Relaxed structures: I4/mmm MoSi2(101) on P42/mnm GeO2(110)

4 cells of MoSi2(101) on 3 of GeO2(110), with [010] along [1-10]; the film is strained by +2.1% and −2.7% in the plane and +0.5% along its normal. The learned potential PET-MAD placed the film on the substrate, for up to three pairs of terminations. DFT then relaxed up to 6 Å on each side of the interface, with the rest of the substrate held and the rest of the film rigid, and the same atoms of each slab alone.

The interface (36 Ge, 16 Mo, 72 O and 32 Si atoms), relaxed in r2SCAN+rVV10:
156
Lattice="0 6.2219 0 -8.6258 0 0 0 0 44.8" pbc="T T F"
O -5.753 0.003 7.264
O -2.878 0.003 7.264
O -0.003 0.003 7.264
Ge -7.191 6.22 8.339
Ge -4.315 6.22 8.339
Ge -1.44 6.22 8.339
O -7.189 1.957 8.363
O -4.314 1.957 8.363
O -1.438 1.957 8.363
O -7.19 4.259 8.354
O -4.315 4.259 8.354
O -1.44 4.259 8.354
Ge -5.752 3.109 8.649
Ge -2.877 3.109 8.649
Ge -0.002 3.109 8.649
O -5.75 6.217 9.705
O -2.875 6.217 9.705
O 0 6.217 9.705
O -5.751 3.111 10.446
O -2.876 3.111 10.446
O -0.001 3.111 10.446
O -7.189 1.223 11.63
O -4.313 1.223 11.63
O -1.438 1.223 11.63
O -7.188 4.997 11.635
O -4.313 4.997 11.635
O -1.438 4.997 11.635
Ge -5.751 6.221 11.577
Ge -2.876 6.221 11.577
Ge 0 6.221 11.577
Ge -7.188 3.11 11.685
Ge -4.313 3.11 11.685
Ge -1.438 3.11 11.685
O -5.751 3.111 12.842
O -2.875 3.111 12.842
O 0 3.111 12.842
O -5.751 0 13.533
O -2.875 0 13.533
O 0 0 13.533
Ge -7.188 0 14.743
Ge -4.313 0 14.743
Ge -1.438 0 14.743
O -7.188 1.901 14.743
O -4.313 1.901 14.743
O -1.438 1.901 14.743
Ge -5.751 3.111 14.743
Ge -2.875 3.111 14.743
Ge 0 3.111 14.743
O -7.188 4.321 14.743
O -4.313 4.321 14.743
O -1.438 4.321 14.743
O -5.751 0 15.953
O -2.875 0 15.953
O 0 0 15.953
O -5.751 3.111 16.644
O -2.875 3.111 16.644
O 0 3.111 16.644
Ge -5.751 0 17.854
Ge -2.875 0 17.854
Ge 0 0 17.854
O -7.188 1.21 17.854
O -4.313 1.21 17.854
O -1.438 1.21 17.854
Ge -7.188 3.111 17.854
Ge -4.313 3.111 17.854
Ge -1.438 3.111 17.854
O -7.188 5.012 17.854
O -4.313 5.012 17.854
O -1.438 5.012 17.854
O -5.751 3.111 19.064
O -2.875 3.111 19.064
O 0 3.111 19.064
O -5.751 0 19.755
O -2.875 0 19.755
O 0 0 19.755
Ge -1.459 -0.001 20.936
Ge -8.625 3.112 20.938
Ge -7.158 0 20.952
Ge -4.325 0 21.04
O -7.189 1.905 20.962
O -4.312 1.907 20.988
O -1.438 1.903 20.968
Ge -5.755 3.112 20.969
Ge -2.872 3.11 20.966
O -7.188 4.318 20.959
O -4.31 4.317 20.995
O -1.441 4.319 20.969
O 0 6.213 22.105
O -5.77 6.213 22.215
O -2.861 6.217 22.215
O -8.619 3.117 22.832
O -5.781 3.127 22.877
O -2.845 3.111 22.887
Ge -8.621 6.208 23.886
Ge -4.314 3.135 24.028
O -7.261 1.204 24.089
O -1.356 1.216 24.056
O -4.322 1.277 24.116
Ge -7.245 3.101 24.075
Ge -1.366 3.095 24.068
O -7.257 4.999 24.098
O -4.318 4.989 24.12
O -1.365 5.006 24.081
Ge -2.87 0.037 24.192
Ge -5.781 0.01 24.332
O -5.834 3.076 25.285
O -2.748 3.131 25.328
O -8.611 3.069 25.36
Si -2.524 0.067 26.653
Si -2.293 3.951 26.765
Si -6.044 6.124 26.806
Si -5.973 3.178 26.977
Mo -8.604 3.215 27.635
Mo -4.343 1.514 27.944
Mo -0.077 6.078 27.888
Mo -4.316 4.668 28.012
Si -6.855 1.455 28.616
Si -6.809 4.661 28.767
Si -2.478 3.012 28.867
Si -2.445 6.184 28.971
Si -0.588 1.548 29.687
Si -4.981 3.056 29.839
Si -0.627 4.608 29.782
Si -4.994 6.206 29.843
Mo -3.116 1.514 30.822
Mo -7.439 3.064 30.767
Mo -3.109 4.608 30.837
Mo -7.436 6.185 30.808
Si -5.604 1.51 31.801
Si -1.266 3.063 31.782
Si -5.599 4.623 31.795
Si -1.264 6.188 31.782
Si -8.034 1.512 32.783
Si -3.721 3.067 32.783
Si -8.034 4.623 32.783
Si -3.721 6.178 32.783
Mo -1.885 1.512 33.755
Mo -6.198 3.067 33.755
Mo -1.885 4.623 33.755
Mo -6.198 6.178 33.755
Si -4.368 1.514 34.774
Si -0.055 3.069 34.774
Si -4.368 4.625 34.774
Si -0.055 6.18 34.774
Si -6.822 1.511 35.762
Si -2.509 3.067 35.762
Si -6.822 4.622 35.762
Si -2.509 6.178 35.762
Mo -0.699 1.511 36.658
Mo -5.011 3.067 36.658
Mo -0.699 4.622 36.658
Mo -5.011 6.178 36.658
Si -3.172 1.511 37.584
Si -7.485 3.066 37.584
Si -3.172 4.622 37.584
Si -7.485 6.177 37.584

The strained slab of I4/mmm MoSi2(101) alone (16 Mo and 32 Si atoms), relaxed in r2SCAN+rVV10:
48
Lattice="0 6.2219 0 -8.6258 0 0 0 0 24" pbc="T T F"
Si -1.826 1.474 6.662
Si -6.138 3.03 6.662
Si -1.826 4.586 6.662
Si -6.138 6.141 6.662
Mo -4.34 1.475 7.597
Mo -0.027 3.03 7.597
Mo -4.34 4.585 7.597
Mo -0.027 6.141 7.597
Si -6.844 1.475 8.488
Si -2.531 3.03 8.488
Si -6.844 4.586 8.488
Si -2.531 6.141 8.488
Si -0.659 1.475 9.501
Si -4.971 3.03 9.501
Si -0.659 4.586 9.501
Si -4.971 6.141 9.501
Mo -3.121 1.475 10.52
Mo -7.434 3.03 10.521
Mo -3.121 4.586 10.52
Mo -7.434 6.141 10.521
Si -5.587 1.475 11.5
Si -1.274 3.03 11.5
Si -5.587 4.586 11.5
Si -1.274 6.141 11.5
Si -8.032 1.475 12.493
Si -3.719 3.03 12.493
Si -8.032 4.586 12.493
Si -3.719 6.141 12.493
Mo -1.883 1.475 13.465
Mo -6.196 3.03 13.465
Mo -1.883 4.586 13.465
Mo -6.196 6.141 13.465
Si -4.366 1.476 14.484
Si -0.053 3.032 14.484
Si -4.366 4.587 14.484
Si -0.053 6.143 14.484
Si -6.82 1.474 15.472
Si -2.507 3.029 15.472
Si -6.82 4.585 15.472
Si -2.507 6.14 15.472
Mo -0.697 1.474 16.368
Mo -5.01 3.03 16.368
Mo -0.697 4.585 16.368
Mo -5.01 6.141 16.368
Si -3.17 1.474 17.294
Si -7.483 3.029 17.294
Si -3.17 4.585 17.294
Si -7.483 6.14 17.294
